Relaxed structures: amorphous Sn48In30Ga22 oxide

A learned potential made each cell by melting and quenching, and DFT then relaxed it at 0 K.

A cell of the glass, with its volume free (Ga8In10O61Sn17), relaxed in r2SCAN+rVV10:
96
Lattice="10.8432 0 0 0 10.8432 0 0 0 10.8432" pbc="T T T"
O 10.144 1.756 0.011
O 7.033 1.749 0.279
O 3.335 5.041 0.371
Ga 5.727 9.741 0.513
O 0.209 4.579 0.559
Ga 4.47 6.562 0.658
Sn 6.759 3.62 0.841
O 5.758 7.922 0.939
In 0.425 0.465 1.293
O 2.437 1.323 1.337
Sn 3.313 3.172 1.266
Sn 9.419 8.035 1.291
O 5.838 5.421 1.39
O 2.979 7.738 1.458
O 0.068 9.249 1.457
O 8.372 6.315 1.618
O 5.128 2.826 1.965
O 8.349 3.606 2.126
Sn 9.814 4.997 2.108
Ga 6.714 6.948 2.216
O 5.376 10.295 2.272
O 10.767 6.784 2.392
O 7.892 8.669 2.542
O 2.106 3.944 2.568
In 3.538 0.183 2.807
In 1.514 8.027 2.948
O 1.716 10.169 3.069
O 10.184 0.746 3.163
O 7.147 1.157 3.505
In 8.858 2.329 3.676
O 10.382 3.947 3.679
Sn 6.896 10.058 3.652
O 5.933 6.95 3.894
In 5.542 2.428 4.083
O 3.721 1.555 4.31
O 6.793 4 4.251
Sn 1.391 3.75 4.391
O 2.889 7.816 4.53
Sn 0.478 10.805 4.648
O 8.647 6.356 4.847
O 0.154 8.663 4.885
O 1.188 1.845 5.008
O 5.408 9.694 5.008
Ga 4.713 7.923 5.097
O 2.665 4.992 5.187
O 8.179 9.79 5.166
Sn 6.872 5.587 5.301
Sn 9.136 8.134 5.476
O 8.86 2.5 5.723
O 2.114 10.287 5.755
O 5.891 1.781 6.071
In 2.889 1.295 6.329
O 5.792 6.841 6.339
Sn 1.929 8.355 6.3
O 0.531 3.837 6.395
O 10.416 0.367 6.46
Ga 10.434 2.275 6.695
Ga 7.432 2.464 6.866
O 3.822 8.315 6.894
O 1.16 6.615 7.003
In 5.807 10.724 6.998
O 3.288 3.136 7.137
O 7.076 4.352 7.126
Sn 2.142 4.849 7.138
O 9.08 7.944 7.409
O 4.042 0.517 7.935
O 1.007 8.972 8.03
O 3.88 5.531 8.058
O 6.085 9.075 8.141
O 7.179 1.162 8.191
Sn 5 7.288 8.156
Ga 0.194 10.628 8.178
O 1.417 1.21 8.276
O 9.494 2.439 8.358
In 4.579 3.604 8.595
O 9.694 5.279 8.557
In 10.662 7.175 8.587
Sn 7.719 5.124 8.917
In 7.923 8.745 9.03
O 1.361 4.347 9.092
O 6.749 6.802 9.101
O 9.464 10.373 9.093
Sn 2.945 0.755 9.589
Sn 10.333 3.606 9.738
O 6.091 4.137 9.758
Sn 8.343 1.005 9.871
O 3.955 7.473 9.865
O 3.637 2.524 10.17
O 1.198 7.148 10.205
O 9.283 7.673 10.2
O 1.474 10.355 10.321
O 8.476 4.154 10.5
Ga 1.678 5.437 10.58
Sn 2.49 8.652 10.582
O 7.374 10.046 10.623
O 4.031 10.145 10.635

A cell of the glass, with its volume free (Ga8In12O66Sn18), relaxed in r2SCAN+rVV10:
104
Lattice="10.9765 0 0 0 10.9765 0 0 0 10.9765" pbc="T T T"
O 10.816 8.018 0.197
O 9.56 5.603 0.359
Ga 0.385 6.197 0.417
O 2.309 6.774 0.418
O 5.538 2.396 0.636
O 7.138 4.424 0.591
O 9.91 2.69 0.737
In 6.411 0.545 0.936
O 4.161 4.633 0.936
O 2.806 2.182 1.054
Sn 0.923 2.86 1.054
O 9.971 10.776 1.177
Sn 2.709 0.1 1.469
Sn 8.918 4.221 1.626
O 0.961 4.828 1.673
O 4.714 8.013 1.654
O 8.68 8.468 1.795
Sn 3.615 6.31 1.894
Sn 10.742 9.025 1.902
O 4.71 10.788 1.966
Sn 5.664 3.847 2.071
O 1.767 9.307 2.235
O 7.245 0.029 2.756
O 0.345 1.894 2.793
O 7.533 3.331 2.924
In 9.447 0.567 3.008
O 10.612 7.134 2.972
O 5.004 5.474 3.183
Sn 5.428 9.481 3.245
O 2.643 0.537 3.437
O 9.915 4.3 3.411
O 2.287 6.708 3.353
O 5.026 2.585 3.589
Sn 0.622 5.461 3.588
Sn 8.776 7.857 3.736
O 7.95 5.959 3.764
O 10.043 9.609 3.756
Ga 2.324 8.557 3.906
O 6.826 8.323 3.989
Sn 1.719 2.03 4.268
O 4.134 8.382 4.319
In 6.586 1.213 4.406
O 1.899 4.071 4.397
Ga 8.277 4.232 4.517
O 8.63 1.408 4.667
In 6.059 6.457 4.697
O 5.353 10.636 4.885
Sn 4.653 3.279 5.41
O 6.475 4.448 5.451
O 0.548 6.063 5.528
O 1.848 9.286 5.455
O 0.441 1.702 5.786
O 8.83 7.645 5.782
O 3.021 2.142 5.903
O 8.963 3.548 6.108
O 3.923 4.888 6.214
O 5.909 2.037 6.306
Ga 2.053 5.232 6.313
In 4.766 9.273 6.376
Sn 9.5 1.576 6.51
O 5.49 7.313 6.492
Ga 0.515 9.81 6.494
O 9.794 10.558 6.48
Ga 10.192 6.712 6.635
O 2.687 6.703 7.345
O 6.667 9.837 7.344
In 7.29 3.586 7.431
O 10.818 8.294 7.415
In 8.548 9.136 7.411
Sn 1.642 2.026 7.482
O 1.239 4.011 7.452
O 1.328 0.018 7.715
O 7.98 1.525 7.792
O 9.562 5.481 7.79
Sn 4.716 6.036 7.805
O 4.178 10.469 7.981
In 6.003 0.697 8.065
O 6.485 5.314 8.307
O 10.616 2.113 8.38
Sn 10.656 4.204 8.855
O 2.964 1.734 8.969
O 5.772 2.634 9.029
O 8.861 7.721 9.079
O 3.593 5.024 9.182
O 4.328 7.619 9.185
Ga 10.778 8.431 9.316
O 1.686 8.726 9.269
Sn 2.556 10.595 9.253
O 8.528 3.852 9.354
Sn 2.428 6.812 9.355
O 9.631 10.011 9.441
O 0.518 6.151 9.472
In 7.949 5.922 9.728
O 1.068 3.61 10.193
In 9.981 0.905 10.278
Ga 7.129 2.915 10.316
In 3.816 3.201 10.253
O 6.488 10.008 10.488
O 7.932 1.32 10.718
O 6.746 7.333 10.747
Sn 5.138 8.553 10.722
O 1.294 0.302 10.835
In 8.277 8.865 10.803
O 3.683 10.055 10.812

A cell of the glass, with its volume free (Ga8In10O61Sn17), relaxed in r2SCAN+rVV10:
96
Lattice="10.6082 0 0 0 10.6082 0 0 0 10.6082" pbc="T T T"
In 0.045 8.468 0.006
Ga 3.751 9.046 0.037
Sn 6.227 6.791 0.094
Sn 0.461 1.487 0.488
O 2.598 5.613 0.522
O 0.265 3.492 0.736
O 6.473 8.845 0.79
In 2.373 3.616 0.908
In 9.304 4.787 0.939
O 6.521 0.978 0.995
O 0.918 10.119 0.993
O 4.349 2.806 1.211
O 4.131 10.481 1.394
O 5.165 5.658 1.461
O 7.43 3.528 1.569
O 7.675 6.21 1.557
O 9.484 0.98 1.665
O 4.003 8.107 1.726
O 9.541 8.615 1.836
O 1.775 1.833 2.044
Ga 3.536 1.396 2.231
Sn 3.363 6.335 2.272
Sn 5.522 9.436 2.519
In 7.758 1.703 2.603
O 10.041 5.635 2.692
Sn 6.453 4.885 2.77
Sn 10.44 10.15 2.845
O 2.599 4.482 2.977
Sn 8.708 7.234 3.051
O 1.81 7.021 3.4
O 6.379 0.463 3.615
O 7.004 8.4 3.594
O 5.509 3.49 3.757
O 4.614 6 3.969
O 3.614 1.762 4.067
Sn 0.856 5.116 4.071
O 1.372 10.329 4.142
O 9.164 0.641 4.153
O 7.48 5.926 4.19
O 4.524 8.987 4.262
O 9.562 8.531 4.369
O 8.248 3.301 4.509
Ga 3.888 4.298 4.526
O 0.588 2.994 4.618
In 2.532 8.598 4.618
Ga 9.602 2.227 5.108
In 7.73 9.918 5.067
In 5.428 1.859 5.207
O 9.996 5.923 5.227
In 5.581 7.285 5.27
In 2.001 1.478 5.372
O 2.348 5.095 5.449
Sn 8.152 4.89 5.869
Ga 10.15 7.731 5.957
O 4.506 3.565 6.151
O 1.311 8.01 6.162
O 6.532 0.545 6.331
O 6.654 8.554 6.468
O 3.902 0.809 6.594
O 6.387 5.774 6.591
O 3.927 8.406 6.728
O 9.076 9.446 6.739
O 9.381 1.54 6.816
O 7.168 3.405 7.099
O 1.466 0.265 7.246
O 2.003 2.803 7.174
O 9.643 4.238 7.165
Ga 2.249 4.613 7.211
Sn 5.151 9.936 7.25
O 9.072 6.946 7.3
Sn 5.476 4.321 7.802
In 2.206 8.843 7.884
Sn 10.176 0.022 7.956
Sn 7.866 8.43 8.143
O 3.729 5.293 8.155
Sn 8.667 2.743 8.323
Sn 3.04 1.517 8.353
O 1.311 5.748 8.358
Sn 9.934 5.7 8.635
O 0.253 8.861 8.577
O 4.733 2.558 8.831
O 6.336 9.65 8.814
O 3.673 10.191 8.987
O 10.117 1.517 9.287
O 7.597 6.899 9.323
O 7.342 1.737 9.418
Ga 2.994 6.384 9.511
O 8.85 4.288 9.584
O 8.776 9.703 9.57
O 4.603 7.462 9.748
O 6.053 4.639 9.764
O 2.146 2.002 10.031
O 2.217 8.088 9.966
Ga 7.205 10.464 10.294
O 10.169 6.475 10.443
Sn 5.932 2.729 10.558

A cell of the glass, with its volume free (Ga8In12O66Sn18), relaxed in r2SCAN+rVV10:
104
Lattice="10.9663 0 0 0 10.9663 0 0 0 10.9663" pbc="T T T"
In 10.26 0.102 0.075
O 7.168 6.95 0.115
O 8.465 3.076 0.216
O 2.682 0.573 0.518
Sn 6.844 1.507 0.535
O 10.956 1.983 0.512
Sn 10.488 7.586 0.455
In 0.991 4.738 0.555
O 9.822 5.652 0.621
O 3.564 8.253 0.553
O 8.267 10.939 0.631
O 2.946 5.716 0.747
O 5.236 2.752 0.774
O 2.585 3.161 0.752
O 5.171 0.236 1.283
O 6.995 4.996 1.812
O 9.156 8.191 1.806
Sn 3.72 1.745 1.89
O 0.972 7.592 1.938
In 9.689 2.788 2.099
Ga 8.319 9.819 2.089
Sn 2.993 7.085 2.247
O 6.729 8.992 2.177
O 10.663 10.503 2.224
O 7.547 1.996 2.358
O 0.203 4.363 2.434
In 7.198 7.023 2.369
In 4.836 9.504 2.549
Ga 1.078 9.321 2.738
O 4.958 7.226 2.799
O 2.859 8.988 3.097
O 2.682 0.805 3.348
O 4.627 2.908 3.328
Sn 6.719 3.603 3.263
O 8.761 3.866 3.75
Sn 10.104 5.398 3.798
O 8.232 10.654 3.761
O 10.696 1.935 3.865
O 3.034 6.185 4.11
O 8.489 6.546 4.076
Sn 10.107 0.08 4.155
O 5.08 10.45 4.351
O 5.644 4.956 4.481
O 0.341 6.869 4.502
O 0.451 9.609 4.518
Ga 4.901 6.635 4.639
Ga 3.486 0.233 4.875
O 6.544 2.586 5.032
O 6.37 7.81 4.986
O 0.269 4.435 5.208
Sn 4.566 3.422 5.349
In 6.866 9.976 5.313
Sn 1.789 5.881 5.692
Sn 10.746 2.615 5.807
O 8.733 8.926 5.806
Sn 10.792 8.305 5.922
O 3.939 1.658 6.022
O 10.054 0.698 6.062
Sn 7.88 6.994 6.057
O 2.997 4.332 6.234
O 4.448 6.677 6.538
O 1.785 7.793 6.474
O 2.698 10.45 6.451
O 7.289 5.129 6.661
Sn 7.353 3.01 6.782
O 9.772 6.732 6.756
O 7.452 0.881 6.954
In 3.768 8.646 7.002
O 5.586 9.717 6.974
O 1.3 2.379 7.065
O 9.319 3.104 7.147
O 5.428 3.571 7.305
O 10.685 9.513 7.52
O 1.119 5.449 7.597
Ga 9.291 10.858 7.6
Sn 2.914 1.155 7.696
Sn 5.613 5.566 7.945
Ga 1.976 3.917 8.019
O 6.848 7.218 8.01
Sn 6.285 10.926 8.446
O 8.029 9.831 8.503
In 10.412 6.098 8.627
O 4.331 0.343 8.843
In 1.152 9.515 8.889
O 3.155 2.838 8.988
O 3.016 8.632 9.006
O 1.589 0.575 9.111
O 9.841 0.85 9.098
O 8.923 4.784 9.143
O 3.832 5.723 9.131
In 9.725 2.859 9.399
O 6.847 1.537 9.537
Sn 7.48 8.248 9.607
O 0.764 3.641 9.654
O 6.189 4.693 9.736
O 9.447 7.722 9.656
O 5.934 9.494 9.956
O 0.996 6.664 10.158
Ga 2.927 7.038 10.157
Ga 1.738 1.932 10.504
In 4.269 4.081 10.498
In 3.985 10.13 10.575
O 0.379 9.359 10.795
Sn 7.876 5.046 10.875

A cell of the glass, with its volume free (Ga8In10O61Sn17), relaxed in r2SCAN+rVV10:
96
Lattice="10.7845 0 0 0 10.7845 0 0 0 10.7845" pbc="T T T"
O 0.323 3.44 0.028
Sn 3.97 8.9 0.24
Sn 9.038 9.662 0.224
O 5.767 7.265 0.5
O 1.935 8.324 0.503
In 4.345 5.696 0.783
O 5.525 9.971 0.859
In 1.259 10.783 0.947
O 7.964 5.512 1.028
In 6.958 3.707 1.129
O 8.074 0.27 1.339
O 10.643 6.284 1.324
O 6.011 1.866 1.419
O 8.125 8.164 1.401
O 2.422 5.546 1.492
O 10.54 9.423 1.639
Sn 1.474 3.725 1.663
Ga 1.411 7.055 1.782
O 0.691 1.752 1.996
O 3.235 3.051 2.203
O 4.097 8.078 2.164
Sn 9.059 6.614 2.329
In 6.246 8.548 2.28
O 5.472 4.86 2.392
O 8.176 3 2.769
Sn 7.197 1.113 2.879
O 1.989 10.307 2.938
O 0.349 4.055 3.279
Ga 3.024 8.84 3.419
O 1.513 7.717 3.517
O 6.089 10.354 3.488
Sn 4.328 3.867 3.659
Sn 0.172 9.441 3.664
O 9.496 8.074 3.834
Sn 0.189 2.166 3.896
O 8.427 5.755 4.04
O 9.859 0.38 4.101
O 6.565 7.854 4.317
Sn 8.052 3.822 4.635
O 7.249 1.73 4.812
O 4.136 2.243 4.841
O 2.914 4.744 4.827
O 6.018 4.171 5.037
Ga 8.257 7.472 5.047
O 3.841 9.215 4.975
O 1.558 1.906 5.332
O 9.646 2.681 5.332
Sn 5.813 9.559 5.339
O 1.185 9.816 5.378
In 2.972 0.347 5.569
O 7.736 9.97 5.858
Sn 8.917 0.821 5.977
Ga 2.614 3.296 6.027
In 2.121 6.307 6.155
In 5.713 2.176 6.342
O 4.949 0.25 6.505
O 8.187 4.591 6.518
O 0.311 7.346 6.471
In 6.278 5.591 6.722
O 4.224 6.172 6.73
O 8.268 7.356 6.845
O 5.914 8.493 7.017
O 1.53 4.44 7.075
Sn 0.836 9.341 7.279
O 9.836 10.357 7.287
O 7.747 1.731 7.353
O 3.715 2.638 7.414
O 2.302 0.025 7.619
O 2.482 7.955 7.731
O 6.113 3.704 7.894
In 7.754 9.286 7.902
In 9.85 6.791 8.136
Sn 4.474 7.619 8.109
Sn 8.201 3.481 8.277
O 10.2 2.878 8.511
O 6.087 6.488 8.637
Ga 3.701 0.166 8.813
Sn 1.046 4.047 8.978
O 0.254 8.592 9.048
Sn 4.56 3.273 9.143
O 8.569 5.327 9.073
O 4.616 9.342 9.139
O 0.68 5.962 9.258
O 5.068 1.343 9.468
Ga 1.704 7.485 9.543
O 8.561 8.031 9.566
O 7.619 10.445 9.666
O 2.808 3.804 9.9
O 3.549 6.98 9.906
O 8.064 2.685 10.228
Sn 7.32 6.54 10.201
Ga 9.842 2.112 10.286
O 10.375 0.378 10.4
O 5.559 4.398 10.456
O 2.916 10.666 10.549
Ga 6.373 0.597 10.767

A cell of the glass, with its volume free (Ga8In12O66Sn18), relaxed in r2SCAN+rVV10:
104
Lattice="10.9243 0 0 0 10.9243 0 0 0 10.9243" pbc="T T T"
Ga 4.063 4.385 0.006
O 10.674 5.868 0.153
Sn 6.481 6.928 0.421
Sn 5.444 1.753 0.64
O 6.554 9.041 0.646
O 1.582 10.911 0.631
O 3.494 9.221 0.74
O 7.276 1.131 0.843
O 3.476 2.185 0.79
In 10.143 3.97 0.789
In 8.723 9.276 0.753
O 10.798 8.796 0.856
O 9.598 0.47 1.119
O 0.791 2.581 1.053
O 1.916 7.217 1.079
O 7.027 5.395 1.685
O 3.69 4.754 1.807
Sn 0.038 7.017 1.911
Sn 0.368 0.642 2.126
O 8.677 3.229 2.131
O 5.345 7.311 2.063
O 5.647 2.88 2.324
O 5.033 0.325 2.358
O 9.056 7.742 2.362
In 3.03 10.46 2.376
Sn 8.25 1.301 2.649
O 10.367 5.2 2.58
In 3.355 6.993 2.611
In 2.64 3.145 2.739
Ga 5.531 4.733 2.775
In 5.887 9.245 2.755
O 7.867 10.173 2.838
O 2.048 1.197 3.126
O 0.84 9.834 3.249
Sn 8.526 5.004 3.256
O 10.082 1.32 3.597
O 1.418 6.743 3.586
O 3.839 8.961 3.583
Ga 5.28 1.578 3.795
O 4.465 5.749 4.025
O 1.105 3.753 4.07
O 6.822 4.624 4.204
In 8.448 8.556 4.211
O 7.1 1.679 4.343
O 3.984 2.832 4.325
O 8.974 6.501 4.633
Ga 10.763 2.616 4.853
O 9.175 3.626 4.86
O 6.381 8.731 4.884
Sn 1.116 5.492 5.114
Sn 0.592 10.095 5.207
O 4.598 0.537 5.35
Ga 7.394 3.257 5.395
O 9.595 9.692 5.491
In 4.256 9.349 5.625
O 0.604 1.109 5.746
Sn 4.989 5.538 5.92
O 2.179 9.042 5.965
Ga 3.92 2.177 6.085
O 2.825 5.023 6.101
O 5.63 3.54 6.173
O 0.292 6.91 6.322
O 0.196 4.091 6.585
In 8.941 6.204 6.643
O 6.782 6.278 6.608
O 4.337 7.355 6.732
O 2.35 2.434 7.001
O 7.397 10.393 7.119
O 7.929 3.786 7.233
In 6.605 8.29 7.178
O 0.371 9.949 7.408
Ga 0.917 1.181 7.631
Sn 1.371 8.044 7.619
O 8.702 8.067 7.644
O 4.919 9.716 7.67
Sn 9.285 10.026 7.67
O 4.725 1.983 7.824
O 9.899 1.313 7.947
Sn 2.019 4.215 7.862
Sn 5.918 0.443 8.045
O 4.746 4.989 8.033
Sn 9.729 3.448 8.162
Sn 6.075 3.471 8.306
O 9.645 5.482 8.433
O 2.158 6.186 8.427
O 7.194 1.809 8.741
Sn 4.096 6.788 8.734
O 0.653 3.043 8.935
O 1.896 0.548 9.049
O 2.887 8.536 9.124
O 5.836 7.781 9.229
O 0.254 8.073 9.302
O 2.827 3.757 9.732
Ga 9.84 6.79 9.717
O 8.834 10.174 9.652
O 5.191 0.441 10.004
O 9.098 3.229 10.073
In 8.674 1.222 10.169
In 4.873 9.393 10.185
O 5.622 3.458 10.349
Sn 1.95 1.957 10.396
O 4.63 6.124 10.604
O 8.304 7.32 10.583
Sn 1.625 8.87 10.793
